Relaxed crystal structures

BaTi2As2O (P4/mmm), relaxed in r2SCAN:
{"group": "P4/mmm", "cell": {"a": 4.043, "c": 7.396}, "sites": [["Ba", "1a", 0, 0, 0], ["Ti", "2e", 0, 0.5, 0.5], ["As", "2h", 0.5, 0.5, 0.2591], ["O", "1b", 0, 0, 0.5]]}

CsTi2As2O (P4/mmm), relaxed in r2SCAN:
{"group": "P4/mmm", "cell": {"a": 4.037, "c": 8.272}, "sites": [["Cs", "1a", 0, 0, 0], ["Ti", "2e", 0, 0.5, 0.5], ["As", "2h", 0.5, 0.5, 0.2886], ["O", "1b", 0, 0, 0.5]]}

Ba2Ti3TaAs4O2 (Cmmm), relaxed in r2SCAN:
{"group": "Cmmm", "cell": {"a": 8.149, "b": 8.127, "c": 7.414}, "sites": [["Ba", "4g", 0.2502, 0, 0], ["Ta", "2d", 0, 0, 0.5], ["Ti", "2c", 0.5, 0, 0.5], ["Ti", "4f", 0.25, 0.25, 0.5], ["As", "8n", 0, 0.2482, 0.2584], ["O", "4h", 0.2532, 0, 0.5]]}

Ba2Ti3VAs4O2 (Cmmm), relaxed in r2SCAN:
{"group": "Cmmm", "cell": {"a": 8.067, "b": 8.082, "c": 7.334}, "sites": [["Ba", "4g", 0.2495, 0, 0], ["V", "2d", 0, 0, 0.5], ["Ti", "2c", 0.5, 0, 0.5], ["Ti", "4f", 0.25, 0.25, 0.5], ["As", "8n", 0, 0.2486, 0.2592], ["O", "4h", 0.252, 0, 0.5]]}

Ba2Ti3NbAs4O2 (Cmmm), relaxed in r2SCAN:
{"group": "Cmmm", "cell": {"a": 8.17, "b": 8.119, "c": 7.41}, "sites": [["Ba", "4g", 0.2499, 0, 0], ["Nb", "2d", 0, 0, 0.5], ["Ti", "2c", 0.5, 0, 0.5], ["Ti", "4f", 0.25, 0.25, 0.5], ["As", "8n", 0, 0.2504, 0.2577], ["O", "4h", 0.2548, 0, 0.5]]}

BaTi2AlO (P4/nmm), relaxed in r2SCAN:
{"group": "P4/nmm", "origin": 2, "cell": {"a": 3.95, "c": 11.855}, "sites": [["Al", "2a", 0.75, 0.25, 0], ["Ti", "2c", 0.25, 0.25, 0.2099], ["Ti", "2c", 0.25, 0.25, 0.8413], ["O", "2c", 0.25, 0.25, 0.3728], ["Ba", "2c", 0.25, 0.25, 0.6096]]}

BaLaTi4As4O2 (P4/mmm), relaxed in r2SCAN:
{"group": "P4/mmm", "cell": {"a": 4.005, "c": 14.205}, "sites": [["Ba", "1a", 0, 0, 0], ["La", "1b", 0, 0, 0.5], ["Ti", "4i", 0, 0.5, 0.2637], ["As", "2h", 0.5, 0.5, 0.1392], ["As", "2h", 0.5, 0.5, 0.3911], ["O", "2g", 0, 0, 0.2848]]}

Ba4Ti7TaAs8O4 (Pmmm), relaxed in r2SCAN:
{"group": "Pmmm", "cell": {"a": 8.078, "b": 8.137, "c": 7.412}, "sites": [["Ba", "2i", 0.2515, 0, 0], ["Ba", "2k", 0.251, 0.5, 0], ["Ta", "1c", 0, 0, 0.5], ["Ti", "1d", 0.5, 0, 0.5], ["Ti", "1g", 0, 0.5, 0.5], ["Ti", "1h", 0.5, 0.5, 0.5], ["Ti", "4z", 0.2514, 0.2517, 0.5], ["As", "4u", 0, 0.2481, 0.2584], ["As", "4v", 0.5, 0.2504, 0.2586], ["O", "2j", 0.2532, 0, 0.5], ["O", "2l", 0.2498, 0.5, 0.5]]}

Ba4Ti8As8O3 (P4/mmm), relaxed in r2SCAN:
{"group": "P4/mmm", "cell": {"a": 8.105, "c": 7.345}, "sites": [["Ba", "1a", 0, 0, 0], ["Ba", "1c", 0.5, 0.5, 0], ["Ba", "2f", 0, 0.5, 0], ["Ti", "4m", 0.2554, 0, 0.5], ["Ti", "4o", 0.2517, 0.5, 0.5], ["As", "8r", 0.2461, 0.2461, 0.2606], ["O", "1d", 0.5, 0.5, 0.5], ["O", "2e", 0, 0.5, 0.5]]}

Ba2Ti3TaAs4O2 (Cmmm), relaxed in PBEsol:
{"group": "Cmmm", "cell": {"a": 8.078, "b": 8.028, "c": 7.26}, "sites": [["Ba", "4g", 0.2495, 0, 0], ["Ta", "2d", 0, 0, 0.5], ["Ti", "2c", 0.5, 0, 0.5], ["Ti", "4f", 0.25, 0.25, 0.5], ["As", "8n", 0, 0.2499, 0.2544], ["O", "4h", 0.2532, 0, 0.5]]}

Ba2Ti3TaAs4O2 (Pmma), relaxed in r2SCAN:
{"group": "Pmma", "cell": {"a": 5.762, "b": 7.415, "c": 11.498}, "sites": [["Ba", "2e", 0.25, 0, 0.1272], ["Ba", "2e", 0.25, 0, 0.6223], ["Ta", "2b", 0, 0.5, 0], ["Ti", "2d", 0, 0.5, 0.5], ["Ti", "4j", -0.0011, 0.5, 0.2531], ["As", "4k", 0.25, 0.2592, 0.3742], ["As", "4k", 0.25, 0.2574, 0.8765], ["O", "2f", 0.25, 0.5, 0.1286], ["O", "2f", 0.25, 0.5, 0.6243]]}

Ba2Ti3TaAs4O2 (Pmmm), relaxed in r2SCAN:
{"group": "Pmmm", "cell": {"a": 4.069, "b": 8.121, "c": 7.423}, "sites": [["Ba", "1b", 0.5, 0, 0], ["Ba", "1f", 0.5, 0.5, 0], ["Ta", "1c", 0, 0, 0.5], ["Ti", "1g", 0, 0.5, 0.5], ["Ti", "2p", 0.5, 0.2527, 0.5], ["As", "4u", 0, 0.2486, 0.2587], ["O", "1d", 0.5, 0, 0.5], ["O", "1h", 0.5, 0.5, 0.5]]}
